Relaxed structures: Fm-3m Ir(100) on Cmcm YGe(111)

9 cells of Ir(100) on 2 of YGe(111), with [01-3] along [10-1]; the film is strained by +1.9% and −4.4% in the plane and +0.9% along its normal. The learned potential PET-MAD placed the film on the substrate, for up to three pairs of terminations. DFT then relaxed up to 6 Å on each side of the interface, with the rest of the substrate held and the rest of the film rigid, and the same atoms of each slab alone.

The interface (Ge20Ir63Y20), relaxed in r2SCAN+rVV10:
103
Lattice="1.5889 5.595 0 -9.9201 5.595 0 0 0 40.32" pbc="T T F"
Ge -5.245 6.039 7.373
Ge 0.51 6.039 7.373
Y -5.457 3.143 7.622
Y 0.297 3.143 7.622
Ge -2.568 2.414 8.185
Y -8.17 5.412 8.188
Y -2.415 5.412 8.188
Ge -6.734 8.009 8.185
Ge -0.965 3.333 10.226
Ge -5.131 8.928 10.226
Y -5.365 5.977 10.355
Y 0.39 5.977 10.355
Y -3.952 2.559 10.962
Y -8.118 8.154 10.962
Ge -8.37 5.21 11.113
Ge -2.616 5.21 11.113
Ge -6.697 6.11 12.993
Ge -0.943 6.11 12.993
Y -1.203 3.161 13.144
Y -5.369 8.756 13.144
Y -3.95 5.33 13.768
Y -8.116 10.925 13.768
Ge -4.211 2.381 13.919
Ge -8.376 7.976 13.919
Ge -2.513 3.332 15.797
Ge -6.708 8.876 15.844
Y -6.98 5.947 15.976
Y -1.215 5.997 15.983
Y 0.224 2.496 16.537
Y -3.924 8.267 16.605
Ge -8.337 10.713 16.644
Ge -4.143 5.305 16.667
Ge -2.455 6.251 18.673
Y -2.716 3.32 18.822
Ge -8.297 6.127 19.021
Y -7.02 8.825 18.971
Y -5.424 5.939 19.143
Y 0.25 5.224 19.207
Ge -0.123 2.285 19.331
Ge -3.941 8.632 19.625
Ir -3.34 6.656 21.009
Ir -7.5 10.576 21.336
Ir -1.244 1.283 21.441
Ir -7.277 6.832 21.398
Ir -3.27 3.103 21.536
Ir 0.631 3.123 21.465
Ir -1.425 4.937 21.459
Ir -5.519 8.704 21.469
Ir -5.25 4.943 21.574
Ir -1.339 3.144 23.347
Ir -7.192 4.961 23.334
Ir 0.499 4.993 23.309
Ir -9.213 6.845 23.338
Ir -1.53 6.825 23.341
Ir -7.423 8.72 23.321
Ir -5.153 3.046 23.383
Ir -3.365 5.004 23.364
Ir -5.405 6.847 23.35
Ir -1.213 1.245 25.283
Ir -3.238 3.106 25.289
Ir 0.584 3.122 25.284
Ir -5.281 4.968 25.28
Ir -1.432 4.978 25.291
Ir -3.466 6.836 25.298
Ir -7.31 6.85 25.269
Ir -5.499 8.709 25.296
Ir -7.523 10.567 25.279
Ir -5.165 3.111 27.223
Ir -1.328 3.111 27.223
Ir -7.193 4.976 27.223
Ir -3.356 4.976 27.223
Ir 0.48 4.976 27.223
Ir -9.22 6.841 27.223
Ir -5.384 6.841 27.223
Ir -1.548 6.841 27.223
Ir -7.412 8.706 27.223
Ir -1.218 1.245 29.168
Ir -3.246 3.11 29.168
Ir 0.59 3.11 29.168
Ir -5.274 4.975 29.168
Ir -1.437 4.975 29.168
Ir -7.302 6.84 29.168
Ir -3.465 6.84 29.168
Ir -5.493 8.705 29.168
Ir -7.521 10.57 29.168
Ir -5.162 3.109 31.105
Ir -1.326 3.11 31.105
Ir -7.19 4.974 31.105
Ir -3.354 4.974 31.105
Ir 0.482 4.974 31.105
Ir -9.218 6.84 31.105
Ir -5.382 6.84 31.105
Ir -1.545 6.84 31.105
Ir -7.41 8.704 31.105
Ir -1.214 1.244 32.959
Ir -3.242 3.109 32.959
Ir 0.594 3.109 32.959
Ir -5.27 4.974 32.959
Ir -1.434 4.974 32.959
Ir -7.298 6.839 32.959
Ir -3.462 6.839 32.959
Ir -5.49 8.704 32.959
Ir -7.518 10.569 32.959

The strained slab of Fm-3m Ir(100) alone (Ir63), relaxed in r2SCAN+rVV10:
63
Lattice="1.5889 5.595 0 -9.9201 5.595 0 0 0 25.6" pbc="T T F"
Ir -1.227 1.293 7.061
Ir -3.255 3.159 7.061
Ir 0.582 3.159 7.061
Ir -5.283 5.024 7.061
Ir -1.447 5.024 7.061
Ir -7.311 6.888 7.061
Ir -3.474 6.888 7.061
Ir -5.502 8.754 7.061
Ir -7.53 10.618 7.061
Ir -5.173 3.159 8.911
Ir -1.337 3.159 8.911
Ir -7.201 5.023 8.911
Ir -3.364 5.023 8.911
Ir 0.472 5.024 8.911
Ir -9.229 6.888 8.911
Ir -5.393 6.889 8.911
Ir -1.556 6.889 8.911
Ir -7.42 8.754 8.911
Ir -1.227 1.294 10.861
Ir -3.255 3.159 10.861
Ir 0.582 3.159 10.861
Ir -5.282 5.024 10.861
Ir -1.446 5.024 10.861
Ir -7.311 6.889 10.861
Ir -3.474 6.889 10.861
Ir -5.502 8.754 10.861
Ir -7.53 10.618 10.861
Ir -5.173 3.159 12.8
Ir -1.337 3.159 12.8
Ir -7.201 5.024 12.8
Ir -3.365 5.024 12.8
Ir 0.471 5.024 12.8
Ir -9.229 6.889 12.8
Ir -5.393 6.889 12.8
Ir -1.557 6.889 12.8
Ir -7.421 8.754 12.8
Ir -1.227 1.293 14.745
Ir -3.255 3.158 14.745
Ir 0.582 3.158 14.745
Ir -5.283 5.023 14.745
Ir -1.446 5.023 14.745
Ir -7.31 6.888 14.745
Ir -3.474 6.888 14.745
Ir -5.502 8.753 14.745
Ir -7.53 10.618 14.745
Ir -5.171 3.157 16.682
Ir -1.335 3.157 16.682
Ir -7.199 5.022 16.682
Ir -3.363 5.022 16.682
Ir 0.474 5.022 16.682
Ir -9.227 6.887 16.682
Ir -5.391 6.887 16.682
Ir -1.554 6.887 16.682
Ir -7.418 8.752 16.682
Ir -1.223 1.292 18.536
Ir -3.251 3.157 18.536
Ir 0.585 3.157 18.536
Ir -5.279 5.022 18.536
Ir -1.443 5.022 18.536
Ir -7.307 6.887 18.536
Ir -3.471 6.887 18.536
Ir -5.499 8.752 18.536
Ir -7.526 10.617 18.536
